Relaxed structures: P21/m ZrSe3(001) on I41/a BaAu2O4(112)

3 cells of ZrSe3(001) on 1 of BaAu2O4(112), with [1-10] along [11-1]; the film is strained by +4.2% and −2.1% in the plane and +0.2% along its normal. The learned potential PET-MAD placed the film on the substrate, for up to three pairs of terminations. DFT then relaxed up to 6 Å on each side of the interface, with the rest of the substrate held and the rest of the film rigid, and the same atoms of each slab alone.

The interface (24 Au, 12 Ba, 48 O, 54 Se and 18 Zr atoms), relaxed in r2SCAN+rVV10:
156
Lattice="6.8618 0 0 0 9.0873 0 0 0 60.48" pbc="T T F"
O 0.055 6.757 6.639
Au 1.648 5.747 7.216
O 6.171 2.382 7.437
O 1.965 8.831 7.381
Au 0.179 8.186 8.043
O 5.023 2.078 8.159
Ba 1.943 2.261 8.16
Ba 5.506 4.827 8.193
Au 3.586 8.091 8.264
O 2.947 4.792 8.43
O 5.401 7.433 8.899
O 0.325 0.555 9.435
O 0.759 3.973 9.935
Au 5.377 1.225 9.967
Au 1.961 5.579 10.047
O 3.03 7.257 10.107
O 3.497 1.804 10.452
O 5.119 4.174 10.935
Au 3.401 3.416 11.648
O 0.967 6.395 11.583
Ba 1.711 0.013 11.658
Au 6.822 3.396 11.67
Ba 5.158 6.835 11.667
O 5.811 0.387 11.766
O 1.691 2.657 12.407
O 3.298 5.09 12.775
Au 4.909 1.136 13.382
O 6.009 2.818 13.411
Au 1.478 5.68 13.382
O 3.808 8.541 13.353
O 6.519 6.269 13.989
O 1.265 8.702 14.357
O 3.976 1.886 14.993
Ba 1.267 2.272 15.085
Ba 4.697 4.544 15.085
Au 2.982 7.951 15.085
Au 6.413 7.951 15.085
O 1.988 4.929 15.176
O 4.699 7.201 15.812
O 6.306 0.546 16.18
Au 4.486 1.136 16.787
O 6.817 3.997 16.758
Au 1.056 5.68 16.787
O 2.156 7.362 16.816
O 2.666 1.726 17.394
O 4.273 4.158 17.762
O 0.123 6.43 18.398
Ba 0.844 0 18.489
Au 2.56 3.408 18.489
Au 5.991 3.408 18.489
Ba 4.275 6.816 18.489
O 4.997 0.386 18.581
O 0.846 2.657 19.217
O 2.453 5.09 19.585
Au 4.064 1.136 20.192
O 5.165 2.818 20.221
Au 0.633 5.68 20.192
O 2.964 8.541 20.163
O 5.675 6.269 20.799
O 0.42 8.702 21.167
O 3.103 1.93 21.748
Ba 0.402 2.327 21.869
Ba 3.842 4.553 21.911
Au 2.138 7.951 21.894
Au 5.567 7.95 21.88
O 1.156 4.962 22.008
O 3.854 7.204 22.619
O 5.434 0.576 22.911
Au 3.602 1.115 23.492
O 5.993 4.051 23.629
Au 0.176 5.736 23.636
O 1.348 7.37 23.648
O 1.77 1.738 24.118
O 3.467 4.015 24.664
O 6.027 6.499 25.139
O 4.078 0.225 25.199
Ba 6.833 9.016 25.235
Au 5.212 3.259 25.334
Ba 3.483 6.677 25.313
Au 1.791 3.221 25.45
O 0.04 2.565 26.135
Au 3.834 1.491 26.726
O 2.034 4.638 26.923
O 2.1 8.894 27.058
Se 6.231 5.762 28.548
Se 1.614 4.397 28.631
Se 4.111 7.233 28.699
Se 1.75 8.728 28.75
Se 6.509 1.053 28.757
Se 4.031 2.616 28.827
Zr 4.067 5.002 30.147
Zr 1.741 1.961 30.244
Zr 6.271 7.895 30.242
Se 6.357 3.459 31.212
Se 1.754 6.467 31.223
Se 4.059 0.396 31.266
Se 0.649 0.379 32.194
Se 2.923 3.469 32.175
Se 5.167 6.423 32.224
Zr 5.206 1.915 33.182
Zr 0.632 4.944 33.182
Zr 2.919 7.973 33.182
Se 3.083 1.017 34.845
Se 0.484 2.806 34.814
Se 5.37 4.046 34.845
Se 2.771 5.835 34.814
Se 0.796 7.075 34.845
Se 5.059 8.865 34.814
Se 0.566 0.466 38.071
Se 5.46 1.719 38.105
Se 2.854 3.495 38.071
Se 0.886 4.748 38.105
Se 5.141 6.524 38.071
Se 3.173 7.777 38.105
Zr 0.73 2.599 39.736
Zr 3.017 5.628 39.736
Zr 5.304 8.657 39.736
Se 3.02 1.09 40.69
Se 5.307 4.119 40.69
Se 0.732 7.148 40.69
Se 6.452 1.086 41.709
Se 1.878 4.115 41.709
Se 4.165 7.145 41.709
Zr 4.165 2.605 42.664
Zr 6.452 5.634 42.664
Zr 1.877 8.663 42.664
Se 4.017 0.467 44.296
Se 2.041 1.707 44.327
Se 6.304 3.496 44.296
Se 4.329 4.736 44.327
Se 1.73 6.525 44.296
Se 6.616 7.765 44.327
Se 6.386 1.156 47.553
Se 4.419 2.409 47.587
Se 1.812 4.185 47.553
Se 6.706 5.438 47.587
Se 4.099 7.214 47.553
Se 2.131 8.467 47.587
Zr 4.262 0.26 49.218
Zr 6.55 3.289 49.218
Zr 1.975 6.318 49.218
Se 1.98 1.777 50.183
Se 4.267 4.806 50.183
Se 6.554 7.835 50.183
Se 5.411 1.773 51.18
Se 0.836 4.802 51.18
Se 3.124 7.832 51.18
Zr 0.83 0.262 52.158
Zr 3.117 3.291 52.158
Zr 5.404 6.32 52.158
Se 2.91 1.078 53.788
Se 1.041 2.488 53.781
Se 5.197 4.107 53.788
Se 3.328 5.517 53.781
Se 0.623 7.136 53.788
Se 5.615 8.546 53.781

The strained slab of P21/m ZrSe3(001) alone (54 Se and 18 Zr atoms), relaxed in r2SCAN+rVV10:
72
Lattice="6.8618 0 0 0 9.0873 0 0 0 38.4" pbc="T T F"
Se 6.56 1.112 6.635
Se 3.839 2.7 6.631
Se 1.986 4.141 6.635
Se 6.126 5.729 6.631
Se 4.273 7.17 6.635
Se 1.552 8.758 6.631
Zr 1.771 1.905 8.258
Zr 4.058 4.934 8.258
Zr 6.345 7.963 8.258
Se 4.057 0.391 9.216
Se 6.344 3.42 9.216
Se 1.77 6.449 9.217
Se 0.628 0.389 10.232
Se 2.915 3.418 10.232
Se 5.202 6.447 10.232
Zr 5.202 1.904 11.183
Zr 0.627 4.934 11.183
Zr 2.914 7.963 11.183
Se 3.078 1.006 12.846
Se 0.479 2.796 12.815
Se 5.365 4.035 12.846
Se 2.767 5.825 12.815
Se 0.791 7.064 12.846
Se 5.054 8.854 12.815
Se 0.561 0.455 16.072
Se 5.456 1.708 16.106
Se 2.849 3.484 16.072
Se 0.881 4.737 16.106
Se 5.136 6.513 16.072
Se 3.168 7.766 16.106
Zr 0.725 2.588 17.736
Zr 3.012 5.617 17.736
Zr 5.299 8.646 17.736
Se 3.015 1.079 18.691
Se 5.302 4.108 18.691
Se 0.728 7.137 18.691
Se 6.447 1.075 19.709
Se 1.873 4.104 19.709
Se 4.16 7.134 19.709
Zr 4.16 2.594 20.664
Zr 6.447 5.623 20.664
Zr 1.872 8.652 20.664
Se 4.012 0.456 22.297
Se 2.037 1.696 22.328
Se 6.299 3.485 22.297
Se 4.324 4.725 22.328
Se 1.725 6.514 22.297
Se 6.611 7.754 22.328
Se 6.381 1.145 25.554
Se 4.414 2.398 25.588
Se 1.807 4.174 25.554
Se 6.701 5.427 25.588
Se 4.094 7.203 25.554
Se 2.126 8.456 25.588
Zr 4.258 0.249 27.218
Zr 6.545 3.278 27.218
Zr 1.97 6.307 27.218
Se 1.975 1.766 28.183
Se 4.262 4.795 28.183
Se 6.549 7.824 28.183
Se 5.406 1.762 29.181
Se 0.832 4.792 29.181
Se 3.119 7.821 29.181
Zr 0.825 0.251 30.159
Zr 3.112 3.28 30.159
Zr 5.4 6.309 30.159
Se 2.905 1.067 31.788
Se 1.036 2.477 31.782
Se 5.192 4.096 31.788
Se 3.323 5.506 31.782
Se 0.618 7.125 31.788
Se 5.611 8.535 31.782
